Relaxed crystal structures

MnGeO3 (R-3), relaxed in r2SCAN:
{"group": "R-3", "cell": {"a": 5.009, "c": 14.364}, "sites": [["Mn", "6c", 0, 0, 0.1366], ["Ge", "6c", 0, 0, 0.3427], ["O", "18f", 0.0128, 0.381, 0.9259]]}

Ni2Ge3O8 (C2/m), relaxed in r2SCAN:
{"group": "C2/m", "cell": {"a": 9.541, "b": 5.703, "c": 4.89, "beta": 97.06}, "sites": [["Ni", "4i", 0.2897, 0, 0.9433], ["Ge", "2a", 0, 0, 0], ["Ge", "4h", 0, 0.2592, 0.5], ["O", "4i", 0.1007, 0, 0.3505], ["O", "4i", 0.3935, 0, 0.6205], ["O", "8j", 0.1159, 0.2272, 0.8515]]}

Mn2Ge3O8 (C2/m), relaxed in r2SCAN:
{"group": "C2/m", "cell": {"a": 10.452, "b": 5.762, "c": 4.879, "beta": 109.08}, "sites": [["Mn", "4i", 0.2812, 0, 0.8475], ["Ge", "2a", 0, 0, 0], ["Ge", "4h", 0, 0.2626, 0.5], ["O", "4i", 0.1008, 0, 0.4036], ["O", "4i", 0.3936, 0, 0.5648], ["O", "8j", 0.1073, 0.224, 0.892]]}

Co10Ge3O16 (R-3m), relaxed in r2SCAN:
{"group": "R-3m", "cell": {"a": 5.935, "c": 28.826}, "sites": [["Co", "3a", 0, 0, 0], ["Co", "9d", 0.5, 0, 0.5], ["Co", "18h", 0.1634, 0.8366, 0.5852], ["Ge", "3b", 0, 0, 0.5], ["Ge", "6c", 0, 0, 0.3108], ["O", "6c", 0, 0, 0.124], ["O", "6c", 0, 0, 0.3731], ["O", "18h", 0.1501, 0.8499, 0.462], ["O", "18h", 0.1647, 0.8353, 0.7082]]}

Co10Ge3O16 (R-3m), relaxed in HSE06:
{"group": "R-3m", "cell": {"a": 5.952, "c": 28.934}, "sites": [["Co", "3a", 0, 0, 0], ["Co", "9d", 0.5, 0, 0.5], ["Co", "18h", 0.1632, 0.8368, 0.5852], ["Ge", "3b", 0, 0, 0.5], ["Ge", "6c", 0, 0, 0.311], ["O", "6c", 0, 0, 0.1238], ["O", "6c", 0, 0, 0.3727], ["O", "18h", 0.1493, 0.8507, 0.4622], ["O", "18h", 0.1638, 0.8362, 0.708]]}

Mn2GeO4 (Pnma), relaxed in r2SCAN:
{"group": "Pnma", "cell": {"a": 10.643, "b": 6.287, "c": 5.056}, "sites": [["Mn", "4a", 0, 0, 0], ["Mn", "4c", 0.2195, 0.25, 0.4879], ["Ge", "4c", 0.4028, 0.25, 0.9343], ["O", "4c", 0.0545, 0.25, 0.7202], ["O", "4c", 0.4064, 0.25, 0.2786], ["O", "8d", 0.1654, 0.5283, 0.2739]]}

Gd2Ge2O7 (P1), relaxed in r2SCAN:
{"group": "P1", "cell": {"a": 6.802, "b": 6.856, "c": 18.478, "alpha": 88.43, "beta": 86.07, "gamma": 88.3}, "sites": [["Gd", "1a", 0, 0, 0], ["Gd", "1a", 0.0279, 0.3352, 0.3215], ["Gd", "1a", 0.1234, 0.2576, 0.82], ["Gd", "1a", 0.3012, 0.7467, 0.5108], ["Gd", "1a", 0.4003, 0.3526, 0.6492], ["Gd", "1a", 0.4252, 0.4374, 0.1737], ["Gd", "1a", 0.5026, 0.0146, 0.3043], ["Gd", "1a", 0.7007, 0.5254, 0.0014], ["Gd", "1a", 0.8077, 0.4798, 0.498], ["Gd", "1a", 0.8227, 0.7858, 0.8211], ["Gd", "1a", 0.9035, 0.0914, 0.6496], ["Gd", "1a", 0.9176, 0.6962, 0.1696], ["Ge", "1a", 0.0222, 0.8426, 0.3565], ["Ge", "1a", 0.2058, 0.4997, 0.9945], ["Ge", "1a", 0.2726, 0.7465, 0.8515], ["Ge", "1a", 0.2874, 0.2404, 0.4919], ["Ge", "1a", 0.3976, 0.8857, 0.699], ["Ge", "1a", 0.4238, 0.899, 0.121], ["Ge", "1a", 0.5408, 0.5456, 0.3321], ["Ge", "1a", 0.5506, 0.0376, 0.9693], ["Ge", "1a", 0.6179, 0.2854, 0.8274], ["Ge", "1a", 0.7014, 0.984, 0.4698], ["Ge", "1a", 0.8944, 0.2271, 0.1683], ["Ge", "1a", 0.93, 0.555, 0.6562], ["O", "1a", 0.0062, 0.6707, 0.2906], ["O", "1a", 0.0142, 0.6579, 0.0283], ["O", "1a", 0.0472, 0.5868, 0.5706], ["O", "1a", 0.0267, 0.7622, 0.446], ["O", "1a", 0.0654, 0.3698, 0.6999], ["O", "1a", 0.0866, 0.313, 0.9545], ["O", "1a", 0.1021, 0.595, 0.8197], ["O", "1a", 0.1061, 0.338, 0.4399], ["O", "1a", 0.0875, 0.3796, 0.1907], ["O", "1a", 0.1087, 0.9389, 0.88], ["O", "1a", 0.1699, 0.0299, 0.322], ["O", "1a", 0.1815, 0.017, 0.7271], ["O", "1a", 0.21, 0.1032, 0.5705], ["O", "1a", 0.2567, 0.7288, 0.1549], ["O", "1a", 0.3475, 0.9836, 0.0307], ["O", "1a", 0.3652, 0.6336, 0.9298], ["O", "1a", 0.3614, 0.6921, 0.6446], ["O", "1a", 0.3923, 0.3588, 0.3009], ["O", "1a", 0.4111, 0.7256, 0.381], ["O", "1a", 0.3907, 0.4289, 0.05], ["O", "1a", 0.4333, 0.3574, 0.7719], ["O", "1a", 0.4356, 0.4258, 0.5216], ["O", "1a", 0.4571, 0.1515, 0.8916], ["O", "1a", 0.4753, 0.8028, 0.7902], ["O", "1a", 0.454, 0.0886, 0.1786], ["O", "1a", 0.4528, 0.0725, 0.4443], ["O", "1a", 0.5666, 0.0553, 0.6652], ["O", "1a", 0.6101, 0.6726, 0.2482], ["O", "1a", 0.6373, 0.7679, 0.5137], ["O", "1a", 0.6419, 0.7704, 0.0934], ["O", "1a", 0.7201, 0.1893, 1.0016], ["O", "1a", 0.7315, 0.4396, 0.3803], ["O", "1a", 0.7143, 0.8452, 0.9411], ["O", "1a", 0.7347, 0.4093, 0.6327], ["O", "1a", 0.7359, 0.4723, 0.8676], ["O", "1a", 0.7564, 0.4102, 0.1238], ["O", "1a", 0.7874, 0.1762, 0.2544], ["O", "1a", 0.7849, 0.9775, 0.3761], ["O", "1a", 0.8032, 0.1419, 0.526], ["O", "1a", 0.8082, 0.1264, 0.7936], ["O", "1a", 0.8567, 0.769, 0.6984], ["O", "1a", 0.971, 0.0194, 0.1221]]}
